Relaxed structures from a DFT study of an O vacancy near the interface of SiO2 on 4H-SiC(11-20)

They can include metastable forms and reference structures, such as a clean host or a free molecule. Learned potentials proposed many of the starting structures, and made any amorphous part.

A periodic cell (C80H4O56Si106, charge +2), relaxed in r2SCAN:
246
Lattice="10.6618 0 0 0 10.0772 0 0.455 0.5969 26.1351" pbc="T T T"
C 8.095 2.112 0.525
Si 2.799 0.186 0.618
C 2.825 2.108 0.583
C 4.566 7.106 0.629
Si 4.578 5.21 0.709
C 6.382 9.609 0.682
Si 8.113 0.237 0.772
Si 1.019 2.653 0.784
Si 6.324 2.748 0.763
C 0.941 4.547 0.79
C 6.356 4.644 0.768
Si 9.929 5.351 0.793
C 10.055 7.224 0.762
C 1.083 9.527 0.758
Si 1.184 7.68 0.891
Si 6.24 7.781 0.874
Si 0.127 0.189 2.24
Si 5.426 0.204 2.242
Si 3.691 2.697 2.192
Si 9.02 2.743 2.152
C 3.697 4.582 2.232
C 7.28 7.13 2.22
C 3.666 9.646 2.2
C 0.117 2.071 2.268
C 5.461 2.081 2.262
C 9.022 4.638 2.268
Si 1.916 5.177 2.297
Si 7.25 5.235 2.297
Si 3.707 7.748 2.278
Si 9.07 7.792 2.259
C 9.013 9.671 2.258
C 1.989 7.05 2.372
C 2.791 2.08 3.74
C 8.13 2.103 3.726
Si 2.789 0.189 3.766
Si 8.128 0.212 3.792
Si 1.008 2.695 3.808
Si 6.352 2.706 3.799
C 1.017 4.577 3.82
C 6.35 4.596 3.801
Si 4.576 5.215 3.79
Si 9.91 5.223 3.819
C 4.611 7.118 3.778
C 9.915 7.125 3.796
Si 1.036 7.734 3.838
Si 6.367 7.758 3.81
C 1.022 9.622 3.772
C 6.353 9.636 3.755
Si 0.128 0.178 5.327
Si 5.456 0.183 5.318
C 0.125 2.068 5.332
C 5.46 2.075 5.32
Si 3.68 2.696 5.304
Si 9.015 2.703 5.309
C 3.685 4.586 5.317
C 9.016 4.589 5.335
Si 7.242 5.216 5.343
C 7.254 7.113 5.316
Si 3.691 7.738 5.327
Si 9.026 7.745 5.337
C 3.682 9.626 5.299
C 9.01 9.634 5.317
Si 1.909 5.212 5.352
C 1.918 7.108 5.354
C 2.789 2.067 6.838
C 8.12 2.071 6.845
C 4.579 7.105 6.846
C 6.345 9.621 6.846
Si 2.789 0.174 6.852
Si 8.121 0.178 6.862
Si 1.012 2.69 6.878
Si 6.344 2.693 6.869
C 1.017 4.578 6.878
C 6.348 4.581 6.866
Si 4.573 5.21 6.864
Si 9.905 5.213 6.877
C 9.909 7.109 6.864
Si 1.022 7.732 6.884
Si 6.351 7.734 6.86
C 1.014 9.619 6.86
C 5.451 2.062 8.4
C 10.78 2.063 8.415
Si 3.673 2.684 8.387
Si 9.006 2.688 8.402
C 3.682 4.572 8.393
C 9.013 4.576 8.402
Si 1.907 5.205 8.417
Si 7.239 5.206 8.405
C 1.91 7.101 8.407
C 7.243 7.101 8.384
Si 3.685 7.724 8.386
Si 9.016 7.728 8.403
C 3.675 9.612 8.384
C 9.006 9.616 8.394
Si 5.451 10.245 8.394
Si 10.781 10.247 8.407
C 2.778 2.05 9.911
C 8.11 2.057 9.938
Si 6.335 2.679 9.95
C 6.349 4.567 9.939
Si 4.574 5.196 9.933
Si 9.906 5.2 9.939
C 4.58 7.089 9.902
C 9.911 7.095 9.933
Si 1.019 7.721 9.943
Si 6.353 7.72 9.919
C 1.001 9.613 9.945
C 6.335 9.609 9.928
Si 2.779 10.236 9.927
Si 8.112 10.239 9.935
Si 1.004 2.681 9.964
C 1.018 4.567 9.953
Si 3.657 2.666 11.444
C 7.266 7.089 11.44
Si 3.688 7.7 11.429
C 5.434 2.053 11.491
C 10.761 2.065 11.528
Si 8.992 2.676 11.481
C 3.683 4.548 11.466
C 9.021 4.563 11.473
Si 1.916 5.194 11.489
Si 7.245 5.192 11.471
C 1.914 7.088 11.468
Si 9.035 7.719 11.472
C 3.663 9.59 11.463
C 8.994 9.605 11.47
Si 5.428 10.239 11.464
Si 10.767 10.243 11.491
C 2.722 2.015 12.924
C 4.633 7.018 12.895
Si 6.366 7.721 12.941
C 8.074 2.024 13.019
Si 6.318 2.668 13.05
C 6.364 4.549 13.025
Si 4.583 5.141 13.005
Si 9.935 5.204 12.991
C 9.935 7.087 13.022
Si 1.05 7.72 13.014
C 0.981 9.596 13.031
C 6.288 9.612 12.997
Si 2.747 10.215 12.996
Si 8.069 10.204 13.003
Si 1.007 2.702 13.079
C 1.065 4.598 13.065
Si 3.551 2.574 14.448
Si 3.827 7.657 14.38
Si 8.96 2.694 14.473
C 9.02 4.573 14.51
Si 7.271 5.271 14.498
C 7.245 7.13 14.48
C 2.048 7.177 14.533
Si 9.003 7.668 14.545
C 3.7 9.499 14.484
C 8.969 9.526 14.49
Si 10.678 10.184 14.533
C 5.339 2.021 14.58
C 10.711 2.001 14.613
C 3.706 4.479 14.589
Si 1.97 5.297 14.61
Si 5.426 10.204 14.584
H 8.468 9.907 15.387
H 2.853 2.067 15.646
O 4.717 7.227 15.718
O 0.943 5.023 15.848
O 6.173 9.431 15.838
O 3.025 9.456 15.81
O 5.454 2.682 15.895
O 6.422 4.992 15.866
Si 9.995 5.265 15.948
O 9.662 6.878 15.891
Si 6.25 7.781 15.904
Si 1.764 8.374 15.941
O 0.525 9.427 15.909
O 8.452 2.284 16.011
O 0.347 2.362 16.038
Si 4.97 4.277 15.975
Si 9.695 2.736 16.971
O 9.618 4.349 17.272
O 1.64 7.551 17.337
O 4.335 4.65 17.406
O 6.881 7.417 17.36
O 9.695 1.924 18.387
O 8.615 8.869 18.7
Si 7.126 8.104 18.778
Si 4.543 4.278 18.944
Si 1.815 7.737 18.906
O 3.371 8.047 19.142
O 5.899 9.091 19.119
O 3.937 2.828 19.225
O 6.112 4.271 19.32
O 0.667 8.905 19.31
Si 9.878 9.472 19.401
O 3.725 10.441 19.606
Si 4.44 9.044 19.822
O 3.784 5.327 19.893
O 1.455 6.524 19.907
Si 9.29 2.08 19.961
O 7.289 7.075 19.983
Si 3.289 1.757 20.203
O 1.682 1.942 20.236
O 7.748 2.415 20.174
O 9.6 0.526 20.462
Si 6.868 3.696 20.624
O 10.164 3.108 20.811
Si 2.523 5.685 20.824
O 7.778 4.874 21.235
Si 1.025 2.939 21.331
O 1.756 4.379 21.367
Si 7.282 6.387 21.438
O 4.603 8.656 21.377
O 3.705 1.867 21.755
O 5.828 3.292 21.766
O 5.826 6.484 22.148
O 3.134 6.552 22.054
O 8.391 7.111 22.363
Si 4.491 7.389 22.376
Si 4.958 2.287 22.66
O 1.087 2.27 22.807
O 5.797 0.977 23.036
O 7.601 9.367 23.431
Si 8.392 8.008 23.683
O 8.085 1.89 23.93
O 4.456 7.925 23.897
Si 7.02 0.672 24.027
O 4.503 2.995 24.017
O 10.03 3.67 24.011
O 9.946 8.255 24.074
Si 0.874 3.109 24.176
O 2.193 4.06 24.352
O 7.622 4.425 24.395
Si 8.664 3.173 24.739
O 7.563 7.228 24.924
Si 3.613 3.719 25.132
Si 7.817 5.659 25.428
Si 3.954 8.382 25.354
O 4.3 5.15 25.526
Si 10.3 9 25.469
O 0.957 9.972 25.521
O 3.847 10.012 25.465
O 6.363 10.631 25.524
O 9.108 10.091 25.6
O 0.766 2.454 25.654
H 5.985 2.955 25.737
O 9.417 5.596 25.671
O 2.483 7.753 25.698
H 1.913 5.544 26.051

A periodic cell (C80H4O56Si106, charge +2), relaxed in r2SCAN:
246
Lattice="10.6618 0 0 0 10.0772 0 0.455 0.5969 26.1351" pbc="T T T"
C 8.09 2.127 0.497
Si 2.797 0.182 0.6
C 2.81 2.098 0.571
C 4.539 7.092 0.648
Si 6.333 7.629 0.626
C 6.411 9.529 0.579
Si 8.12 0.226 0.674
Si 1.006 2.652 0.747
Si 6.317 2.734 0.741
Si 4.555 5.203 0.695
C 10.029 7.24 0.675
C 1.069 9.534 0.724
C 0.92 4.548 0.763
C 6.32 4.605 0.795
Si 9.906 5.367 0.75
Si 1.151 7.677 0.858
Si 5.443 0.164 2.138
Si 9.007 2.741 2.11
Si 0.113 0.186 2.211
C 0.108 2.07 2.248
C 5.45 2.051 2.24
Si 3.684 2.685 2.165
C 3.671 4.569 2.227
C 9.016 4.635 2.247
C 7.258 7.12 2.196
Si 3.709 7.728 2.231
Si 9.034 7.784 2.191
C 3.663 9.631 2.179
C 9.003 9.672 2.204
Si 1.895 5.179 2.267
Si 7.234 5.235 2.281
C 1.966 7.053 2.35
Si 2.798 0.183 3.737
Si 8.12 0.208 3.74
C 2.786 2.074 3.731
C 8.125 2.1 3.706
Si 6.37 7.742 3.744
C 1.02 9.623 3.748
C 6.348 9.627 3.706
Si 1.004 2.694 3.778
Si 6.341 2.695 3.763
C 1.007 4.575 3.807
C 6.339 4.584 3.799
Si 4.564 5.214 3.764
Si 9.898 5.227 3.783
C 4.599 7.112 3.763
C 9.905 7.128 3.754
Si 1.027 7.733 3.809
Si 0.128 0.182 5.3
Si 5.459 0.178 5.274
C 0.122 2.071 5.319
C 5.458 2.07 5.306
Si 3.678 2.697 5.28
Si 9.01 2.707 5.276
C 3.681 4.585 5.311
C 9.011 4.592 5.32
Si 1.905 5.217 5.325
Si 7.234 5.221 5.318
C 1.914 7.111 5.338
C 7.245 7.116 5.295
Si 3.694 7.736 5.3
Si 9.018 7.745 5.298
C 3.684 9.624 5.285
C 9.009 9.636 5.284
Si 2.797 0.178 6.834
Si 8.125 0.183 6.834
C 2.792 2.072 6.831
C 8.123 2.076 6.832
Si 6.347 2.699 6.841
Si 4.573 5.218 6.844
Si 9.906 5.223 6.849
C 4.58 7.112 6.839
C 9.909 7.117 6.842
Si 6.356 7.738 6.835
C 1.018 9.626 6.844
C 6.35 9.625 6.824
Si 1.015 2.699 6.853
C 1.018 4.586 6.869
C 6.349 4.586 6.86
Si 1.026 7.738 6.864
C 5.457 2.071 8.391
C 10.787 2.075 8.406
Si 3.679 2.697 8.368
Si 9.013 2.702 8.376
C 3.688 4.584 8.392
C 9.02 4.588 8.391
Si 1.913 5.22 8.4
Si 7.245 5.221 8.386
C 1.917 7.114 8.402
C 7.248 7.113 8.377
Si 3.694 7.734 8.378
Si 9.024 7.739 8.383
C 3.685 9.623 8.379
C 9.014 9.627 8.377
Si 5.46 10.254 8.375
Si 10.79 10.259 8.39
C 2.786 2.067 9.907
C 8.121 2.073 9.928
Si 1.012 2.703 9.947
Si 6.348 2.7 9.925
C 1.03 4.587 9.95
C 6.36 4.584 9.936
Si 4.584 5.217 9.925
Si 9.917 5.221 9.922
C 4.59 7.108 9.91
C 9.922 7.114 9.922
Si 1.033 7.739 9.94
Si 6.367 7.735 9.915
C 1.015 9.631 9.936
C 6.348 9.625 9.92
Si 2.792 10.251 9.923
Si 8.125 10.254 9.92
Si 3.666 2.694 11.43
C 7.281 7.111 11.448
Si 3.706 7.722 11.445
C 5.442 2.071 11.483
C 10.775 2.089 11.525
Si 9.003 2.705 11.463
C 3.699 4.573 11.471
C 9.038 4.588 11.465
Si 1.931 5.223 11.485
Si 7.262 5.218 11.462
C 1.932 7.115 11.479
Si 9.056 7.742 11.466
C 3.68 9.612 11.471
C 9.01 9.63 11.46
Si 5.446 10.254 11.46
Si 10.786 10.266 11.484
C 2.742 2.043 12.927
C 4.647 7.052 12.93
C 8.081 2.048 13.017
Si 6.334 2.703 13.008
C 6.379 4.574 13.028
Si 4.602 5.172 13.014
Si 9.956 5.241 12.986
C 9.961 7.123 13.015
Si 6.393 7.739 12.966
Si 1.082 7.753 13.04
C 1.004 9.63 13.023
C 6.31 9.632 12.996
Si 2.77 10.241 13.007
Si 8.094 10.229 13.001
Si 1.014 2.743 13.074
C 1.09 4.635 13.066
Si 3.547 2.624 14.447
Si 8.974 2.743 14.47
C 9.046 4.617 14.494
Si 7.304 5.304 14.507
C 7.273 7.162 14.51
Si 3.877 7.678 14.453
Si 9.036 7.703 14.547
C 3.712 9.545 14.532
C 8.994 9.563 14.482
Si 10.706 10.228 14.528
C 5.357 2.031 14.617
C 10.724 2.045 14.609
C 3.734 4.509 14.609
Si 1.995 5.341 14.627
C 2.084 7.232 14.589
Si 5.488 10.206 14.6
H 8.51 9.946 15.389
H 2.882 2.091 15.654
O 4.79 7.27 15.778
O 3.075 9.499 15.842
O 5.52 2.691 15.855
O 6.454 4.989 15.867
O 0.971 5.058 15.853
Si 10.021 5.309 15.949
O 9.72 6.923 15.865
O 0.572 9.504 15.885
O 6.229 9.467 15.853
O 8.452 2.336 15.983
O 0.333 2.428 16.009
Si 4.995 4.308 16.011
Si 6.339 7.821 16.004
Si 1.776 8.436 16.047
Si 9.677 2.786 16.99
O 9.604 4.411 17.242
O 4.379 4.59 17.448
O 7.054 7.499 17.417
O 1.584 7.706 17.461
O 9.664 2.025 18.375
Si 4.611 4.218 19.008
Si 7.162 8.055 18.959
Si 1.688 7.723 19.087
O 5.835 8.97 19.104
O 8.581 8.796 19.241
O 3.937 2.799 19.269
O 6.189 4.155 19.31
O 3.262 8.01 19.311
O 3.782 10.407 19.615
O 0.554 8.703 19.712
O 1.477 6.302 19.842
O 3.908 5.308 19.943
Si 4.418 8.976 19.877
Si 9.362 2.066 19.97
O 7.068 6.897 20.064
Si 3.3 1.697 20.237
O 1.701 1.883 20.249
O 7.809 2.355 20.256
Si 9.765 9.122 20.35
O 9.772 0.642 20.571
O 10.228 3.204 20.722
Si 6.907 3.618 20.665
Si 2.584 5.613 20.819
Si 1.04 2.915 21.306
O 7.763 4.796 21.346
O 1.9 4.28 21.403
O 4.669 8.6 21.424
Si 7.238 6.301 21.559
O 5.781 3.233 21.736
O 3.698 1.761 21.799
O 3.115 6.539 22.046
O 5.793 6.374 22.298
Si 4.489 7.333 22.412
O 8.348 7.052 22.462
Si 9.084 8.496 22.587
Si 4.976 2.199 22.658
O 1.01 2.259 22.799
O 5.873 0.913 22.977
O 7.966 9.565 23.095
O 10.202 8.41 23.806
Si 7.18 0.656 23.882
O 8.058 2.027 23.903
O 4.427 7.902 23.918
O 4.52 2.903 24.029
O 10.03 3.773 24.02
Si 0.843 3.124 24.148
O 2.2 4.027 24.336
O 7.577 4.574 24.403
Si 8.628 3.311 24.703
Si 3.622 3.68 25.098
Si 10.304 8.999 25.307
O 7.434 7.42 25.43
Si 3.957 8.368 25.367
O 6.474 10.473 25.358
O 4.298 5.108 25.516
Si 7.752 5.798 25.479
O 0.969 9.989 25.514
O 3.866 10.007 25.472
O 9.153 10.129 25.489
O 0.735 2.463 25.632
H 6 2.882 25.717
O 9.361 5.649 25.659
O 2.463 7.764 25.684
H 1.903 5.538 26.026

A periodic cell (C80H4O56Si106, charge +1, net moment 1 μB), relaxed in r2SCAN:
246
Lattice="10.6618 0 0 0 10.0772 0 0.455 0.5969 26.1351" pbc="T T T"
C 8.089 2.111 0.52
Si 2.787 0.184 0.609
C 2.815 2.106 0.584
C 4.555 7.104 0.62
Si 4.572 5.206 0.695
C 6.374 9.606 0.677
Si 8.107 0.236 0.762
Si 1.012 2.656 0.78
Si 6.319 2.748 0.751
C 0.935 4.55 0.79
C 6.352 4.645 0.759
Si 9.922 5.351 0.785
C 10.04 7.223 0.755
C 1.067 9.527 0.751
Si 1.166 7.682 0.888
Si 6.234 7.776 0.853
Si 9.012 2.747 2.144
Si 0.117 0.196 2.231
Si 5.42 0.208 2.233
Si 3.684 2.701 2.184
C 3.691 4.587 2.225
C 7.27 7.135 2.212
Si 9.06 7.797 2.248
C 3.659 9.65 2.194
C 0.109 2.078 2.269
C 5.455 2.086 2.256
C 9.016 4.643 2.263
Si 1.911 5.184 2.291
Si 7.243 5.24 2.287
Si 3.7 7.752 2.267
C 9.004 9.677 2.254
C 1.98 7.057 2.369
C 2.786 2.09 3.738
C 8.124 2.113 3.722
Si 2.783 0.199 3.758
Si 8.122 0.223 3.785
Si 1.002 2.706 3.804
Si 6.346 2.716 3.791
C 1.012 4.588 3.816
C 6.345 4.607 3.795
Si 4.571 5.225 3.782
Si 9.904 5.234 3.81
C 4.604 7.129 3.771
C 9.908 7.136 3.788
Si 1.03 7.746 3.832
Si 6.36 7.768 3.799
C 1.016 9.634 3.767
C 6.346 9.647 3.751
Si 0.124 0.195 5.322
Si 5.451 0.199 5.312
C 0.12 2.085 5.33
C 5.455 2.091 5.315
Si 3.675 2.712 5.299
Si 9.01 2.719 5.303
C 3.681 4.602 5.312
C 9.012 4.605 5.329
Si 1.905 5.228 5.346
Si 7.237 5.232 5.335
C 1.913 7.124 5.349
C 7.249 7.129 5.309
Si 3.687 7.754 5.32
Si 9.021 7.761 5.329
C 3.677 9.642 5.294
C 9.005 9.65 5.312
Si 2.787 0.195 6.848
C 2.786 2.089 6.835
C 8.117 2.092 6.841
C 4.576 7.127 6.84
C 6.342 9.642 6.841
Si 8.119 0.199 6.857
Si 1.009 2.712 6.875
Si 6.341 2.714 6.864
C 1.015 4.6 6.873
C 6.345 4.603 6.859
Si 4.57 5.231 6.859
Si 9.902 5.234 6.87
C 9.906 7.13 6.857
Si 1.02 7.753 6.879
Si 6.349 7.755 6.853
C 1.011 9.641 6.855
Si 5.449 0.194 8.39
Si 10.78 0.197 8.404
C 5.45 2.089 8.396
C 10.779 2.09 8.413
Si 3.671 2.71 8.385
Si 9.004 2.715 8.397
C 3.681 4.599 8.39
C 9.012 4.603 8.394
Si 1.906 5.231 8.413
Si 7.237 5.233 8.4
C 1.909 7.128 8.402
C 7.241 7.128 8.377
Si 3.684 7.75 8.382
Si 9.015 7.755 8.397
C 3.674 9.638 8.38
C 9.004 9.643 8.388
C 2.777 2.082 9.909
C 8.11 2.089 9.932
Si 6.334 2.711 9.947
C 1.019 4.6 9.948
C 6.349 4.599 9.932
Si 4.574 5.227 9.933
Si 9.907 5.233 9.931
C 4.58 7.121 9.898
C 9.912 7.128 9.923
Si 1.02 7.754 9.94
Si 6.354 7.752 9.916
C 1.002 9.646 9.94
C 6.335 9.641 9.922
Si 2.779 10.267 9.927
Si 8.112 10.272 9.931
Si 1.003 2.713 9.966
Si 3.656 2.702 11.447
C 7.269 7.126 11.434
Si 3.69 7.736 11.429
C 5.434 2.088 11.487
C 10.763 2.104 11.528
Si 8.993 2.715 11.478
C 3.684 4.583 11.465
C 9.024 4.602 11.46
Si 1.918 5.232 11.488
Si 7.246 5.229 11.466
C 1.916 7.127 11.464
Si 9.038 7.758 11.465
C 3.665 9.626 11.46
C 8.995 9.645 11.463
Si 5.431 10.275 11.464
Si 10.77 10.282 11.49
C 2.723 2.057 12.926
C 4.638 7.056 12.889
Si 6.371 7.76 12.943
C 8.077 2.071 13.011
Si 6.321 2.708 13.048
C 6.367 4.589 13.016
Si 4.587 5.179 13.011
Si 9.94 5.253 12.978
C 9.939 7.136 13.006
Si 1.056 7.766 13.018
C 0.983 9.644 13.025
C 6.295 9.651 12.99
Si 2.749 10.255 13
Si 8.074 10.251 13.001
Si 1.005 2.746 13.091
C 1.07 4.642 13.058
Si 3.835 7.698 14.381
Si 3.556 2.612 14.453
Si 8.96 2.752 14.472
C 9.028 4.632 14.483
Si 7.279 5.318 14.489
C 2.059 7.222 14.528
C 7.249 7.175 14.478
Si 9.005 7.726 14.531
C 3.707 9.539 14.482
C 8.975 9.581 14.483
Si 10.688 10.235 14.542
C 5.344 2.055 14.574
C 10.705 2.055 14.635
C 3.714 4.517 14.602
Si 1.98 5.344 14.608
Si 5.435 10.237 14.584
H 8.476 9.954 15.386
H 2.852 2.098 15.644
O 4.728 7.259 15.709
O 6.431 5.016 15.848
O 0.945 5.074 15.833
O 3.056 9.489 15.813
O 6.179 9.465 15.833
O 5.453 2.705 15.891
Si 10 5.343 15.921
O 9.687 6.954 15.857
Si 6.261 7.815 15.93
O 0.557 9.458 15.881
O 8.417 2.378 15.993
Si 4.985 4.302 15.997
Si 1.79 8.407 15.968
O 0.298 2.444 16.056
Si 9.634 2.852 16.99
O 9.572 4.477 17.232
O 1.694 7.584 17.346
O 6.885 7.42 17.362
O 4.4 4.627 17.459
O 9.573 2.183 18.427
Si 7.144 8.009 18.846
O 8.65 8.569 18.948
Si 4.628 4.119 18.965
Si 1.847 7.61 18.951
O 3.94 2.682 19.135
O 5.923 9.047 19.131
Si 10.028 9.437 19.085
O 3.433 7.87 19.191
O 6.202 4.007 19.298
O 0.717 8.622 19.537
O 3.685 10.297 19.612
O 1.59 6.221 19.749
Si 4.467 8.929 19.826
Si 9.32 1.969 20.009
O 3.954 5.113 20.031
O 7 6.877 19.981
Si 3.287 1.644 20.157
O 1.691 1.861 20.228
O 9.713 10.507 20.297
O 7.785 2.245 20.401
Si 6.913 3.563 20.681
Si 2.603 5.524 20.808
O 10.182 3.003 20.899
O 7.768 4.795 21.273
Si 1.051 2.833 21.351
O 1.821 4.253 21.418
O 4.658 8.567 21.393
Si 7.207 6.29 21.456
O 3.721 1.796 21.707
O 5.81 3.272 21.809
O 3.12 6.484 22.022
O 5.803 6.371 22.279
O 8.326 7.082 22.33
Si 4.476 7.306 22.382
Si 4.928 2.244 22.648
O 1.131 2.187 22.853
O 5.765 0.94 23.053
O 7.59 9.355 23.44
Si 8.373 7.986 23.638
O 8.062 1.878 23.934
O 4.4 7.888 23.895
Si 7.003 0.656 24.02
O 4.443 2.937 24.009
O 10.031 3.637 24.001
O 9.922 8.232 24.061
Si 0.874 3.073 24.173
O 2.166 4.059 24.375
O 7.621 4.416 24.391
Si 8.658 3.16 24.721
O 7.559 7.222 24.92
Si 3.596 3.705 25.121
Si 3.931 8.371 25.342
Si 7.814 5.655 25.415
Si 10.284 8.989 25.445
O 4.299 5.129 25.517
O 0.945 9.96 25.513
O 3.83 10.002 25.463
O 6.35 10.63 25.526
O 9.104 10.089 25.596
O 0.753 2.444 25.668
H 5.976 2.956 25.727
O 9.415 5.585 25.664
O 2.464 7.744 25.706
H 1.904 5.542 26.048

A periodic cell (C80H4O56Si106, charge +1, net moment 1 μB), relaxed in r2SCAN:
246
Lattice="10.6618 0 0 0 10.0772 0 0.455 0.5969 26.1351" pbc="T T T"
C 8.093 2.119 0.517
Si 2.812 0.175 0.604
C 2.829 2.099 0.571
C 4.573 7.096 0.616
Si 4.57 5.206 0.706
Si 6.302 7.714 0.733
C 1.094 9.524 0.75
C 6.397 9.579 0.659
Si 8.117 0.238 0.755
Si 1.022 2.647 0.766
Si 6.323 2.743 0.759
C 0.943 4.544 0.78
C 6.348 4.637 0.788
Si 9.937 5.359 0.79
C 10.064 7.231 0.761
Si 1.191 7.678 0.891
Si 9.024 2.742 2.142
Si 0.133 0.188 2.227
Si 5.443 0.178 2.218
Si 3.696 2.686 2.179
C 3.697 4.573 2.228
C 7.283 7.129 2.189
Si 9.07 7.792 2.249
C 3.678 9.636 2.187
C 9.019 9.673 2.246
C 0.122 2.07 2.257
C 5.466 2.063 2.252
C 9.029 4.636 2.261
Si 1.92 5.174 2.29
Si 7.257 5.239 2.301
Si 3.727 7.738 2.253
C 2.001 7.046 2.367
C 2.797 2.075 3.731
C 8.136 2.102 3.718
C 6.362 9.632 3.744
Si 2.8 0.183 3.751
Si 8.135 0.211 3.78
Si 1.015 2.693 3.797
Si 6.357 2.7 3.787
C 1.023 4.575 3.813
C 6.356 4.592 3.798
Si 4.582 5.213 3.782
Si 9.916 5.224 3.811
C 4.62 7.115 3.765
C 9.922 7.126 3.786
Si 1.046 7.733 3.828
Si 6.379 7.753 3.777
C 1.031 9.621 3.76
Si 0.137 0.179 5.316
Si 5.466 0.181 5.305
C 0.132 2.069 5.323
C 5.467 2.074 5.311
Si 3.687 2.695 5.295
Si 9.021 2.704 5.3
C 3.692 4.586 5.31
C 9.023 4.59 5.328
Si 1.916 5.213 5.344
Si 7.248 5.218 5.337
C 1.926 7.109 5.345
C 7.261 7.114 5.3
Si 3.702 7.737 5.313
Si 9.032 7.746 5.327
C 3.691 9.626 5.288
C 9.018 9.635 5.307
Si 2.799 0.176 6.842
C 2.798 2.071 6.829
C 8.128 2.075 6.837
C 4.588 7.109 6.837
Si 6.361 7.737 6.847
C 6.354 9.624 6.837
Si 8.13 0.181 6.853
Si 1.02 2.694 6.869
Si 6.352 2.696 6.861
C 1.025 4.582 6.87
C 6.356 4.585 6.86
Si 4.581 5.214 6.857
Si 9.913 5.217 6.869
C 9.917 7.113 6.855
Si 1.031 7.735 6.875
C 1.023 9.623 6.85
C 5.46 2.069 8.392
C 10.789 2.07 8.406
Si 3.682 2.69 8.38
Si 9.014 2.695 8.394
C 3.691 4.579 8.387
C 9.022 4.583 8.393
Si 1.916 5.211 8.411
Si 7.247 5.213 8.4
C 1.919 7.107 8.399
C 7.251 7.108 8.376
Si 3.695 7.73 8.379
Si 9.025 7.735 8.396
C 3.685 9.618 8.376
C 9.015 9.623 8.385
Si 5.46 10.251 8.387
Si 10.791 10.254 8.399
C 2.787 2.06 9.904
C 8.12 2.067 9.929
Si 6.344 2.689 9.945
C 1.027 4.578 9.945
C 6.358 4.578 9.933
Si 4.583 5.205 9.93
Si 9.915 5.21 9.933
C 4.589 7.099 9.897
C 9.92 7.105 9.925
Si 1.029 7.732 9.938
Si 6.363 7.73 9.917
C 1.011 9.623 9.935
C 6.344 9.619 9.921
Si 2.789 10.245 9.923
Si 8.121 10.249 9.929
Si 1.012 2.691 9.96
Si 3.666 2.679 11.441
C 7.276 7.103 11.439
Si 3.699 7.712 11.429
C 5.443 2.065 11.485
C 10.77 2.079 11.519
Si 9.001 2.689 11.476
C 3.692 4.561 11.461
C 9.031 4.577 11.463
Si 1.925 5.208 11.486
Si 7.254 5.206 11.47
C 1.924 7.102 11.462
Si 9.046 7.733 11.469
C 3.674 9.602 11.457
C 9.003 9.62 11.462
Si 5.439 10.251 11.462
Si 10.778 10.257 11.485
C 2.731 2.031 12.918
C 4.644 7.032 12.893
C 8.084 2.042 13.01
Si 6.329 2.684 13.048
C 6.374 4.566 13.021
Si 4.593 5.156 13.007
Si 9.944 5.223 12.985
C 9.945 7.107 13.013
Si 1.063 7.738 13.016
Si 6.378 7.735 12.951
C 0.991 9.615 13.018
C 6.3 9.626 12.992
Si 2.757 10.23 12.995
Si 8.08 10.222 13
Si 1.014 2.719 13.078
C 1.075 4.616 13.056
Si 3.561 2.588 14.445
Si 3.841 7.674 14.386
Si 8.97 2.718 14.469
C 9.029 4.597 14.494
Si 7.281 5.291 14.501
C 7.254 7.15 14.493
C 2.063 7.197 14.529
Si 9.013 7.691 14.544
C 3.711 9.516 14.481
C 8.981 9.548 14.481
Si 10.691 10.206 14.529
C 5.349 2.035 14.574
C 10.718 2.024 14.609
C 3.716 4.493 14.588
Si 1.982 5.318 14.606
Si 5.439 10.216 14.585
H 8.489 9.926 15.386
H 2.858 2.077 15.637
O 4.734 7.242 15.718
O 0.953 5.039 15.835
O 6.183 9.448 15.836
O 3.051 9.468 15.809
O 5.455 2.692 15.889
O 6.426 5.001 15.862
Si 10.006 5.29 15.938
O 9.684 6.902 15.871
Si 6.267 7.799 15.945
O 0.551 9.444 15.879
O 8.449 2.319 15.993
O 0.337 2.401 16.025
Si 4.975 4.287 15.986
Si 1.78 8.391 15.96
Si 9.683 2.766 16.982
O 9.606 4.391 17.246
O 1.671 7.567 17.337
O 4.335 4.634 17.419
O 6.879 7.438 17.402
O 9.679 2.01 18.384
Si 7.132 8.13 18.844
O 8.58 8.87 18.832
Si 1.752 7.746 18.933
Si 4.543 4.22 18.953
O 5.842 9.08 19.116
O 4.005 2.729 19.177
O 3.338 7.965 19.204
O 6.114 4.253 19.317
O 0.654 8.882 19.337
O 3.631 10.372 19.655
O 1.417 6.435 19.835
Si 4.4 8.995 19.835
O 3.738 5.197 19.937
Si 9.797 9.066 19.932
Si 9.292 1.982 19.953
O 7.172 7.084 20.074
Si 3.268 1.734 20.183
O 1.682 2.009 20.203
O 7.741 2.364 20.171
O 9.63 0.504 20.504
Si 6.889 3.655 20.604
O 10.114 3.069 20.822
Si 2.458 5.648 20.803
O 7.763 4.852 21.239
Si 0.972 2.936 21.32
O 1.671 4.389 21.428
O 4.615 8.617 21.395
Si 7.194 6.333 21.487
O 3.683 1.878 21.739
O 5.835 3.275 21.751
O 3.053 6.555 22.021
O 5.721 6.367 22.176
Si 4.431 7.339 22.361
Si 4.941 2.29 22.629
O 8.219 6.993 22.567
O 1.064 2.252 22.804
O 5.765 0.973 23.029
O 7.581 9.39 23.458
Si 8.349 8.037 23.746
O 8.046 1.934 23.923
O 4.424 7.88 23.891
Si 6.991 0.707 24.016
O 4.504 2.994 24.001
O 10.026 3.693 24.022
O 9.916 8.238 24.09
Si 0.866 3.102 24.158
O 2.187 4.051 24.354
O 7.614 4.482 24.406
Si 8.649 3.207 24.726
Si 3.613 3.71 25.115
O 7.544 7.356 25.149
Si 3.949 8.357 25.344
O 4.301 5.137 25.524
Si 7.806 5.682 25.476
Si 10.314 9.005 25.462
O 0.98 9.963 25.506
O 3.851 9.99 25.456
O 6.361 10.658 25.521
O 0.76 2.449 25.644
O 9.141 10.117 25.583
H 5.987 2.976 25.724
O 9.407 5.637 25.669
O 2.477 7.738 25.7
H 1.916 5.541 26.042
